Relaxed surfaces of CoPdPt (R-3m)

Miller indices refer to the conventional cell with roughly a = 2.7 Å, c = 39.7 Å. A slab's termination, or an adsorbate's site, needn't be the most stable one. Unless it was free, the lattice is the bulk crystal's, which may come from another functional.

A (0001) slab (2 Co, 2 Pd and 2 Pt atoms, net moment 5.4 μB), relaxed in r2SCAN with the first 2 atoms held:
6
Lattice="2.7091 0 0 -1.3546 2.3462 0 0 0 25.0006" pbc="T T F"
Pt 1.355 0.782 11.821
Co 0 0 13.915
Pd 0 0 7.147
Pd 0 1.564 9.452
Co 1.355 0.782 15.783
Pt 0 0 17.875
